Relaxed structures: Fm-3m Ag(100) on P-6m2 NbN(10-10)

1 cell of Ag(100) on 1 of NbN(10-10), with [01-1] along [0001]; the film is strained by +2.1% and −0.5% in the plane and −1.1% along its normal. The learned potential PET-MAD placed the film on the substrate, for up to three pairs of terminations. DFT then relaxed up to 6 Å on each side of the interface, with the rest of the substrate held and the rest of the film rigid, and the same atoms of each slab alone.

The strained slab of Fm-3m Ag(100) alone (Ag6), relaxed in r2SCAN+rVV10:
6
Lattice="2.8728 0 0 0 2.9481 0 0 0 23.04" pbc="T T F"
Ag 1.435 1.476 6.501
Ag 2.872 0.001 8.468
Ag 1.436 1.475 10.485
Ag 0.001 0.001 12.528
Ag 1.434 1.473 14.554
Ag 2.87 0.001 16.536
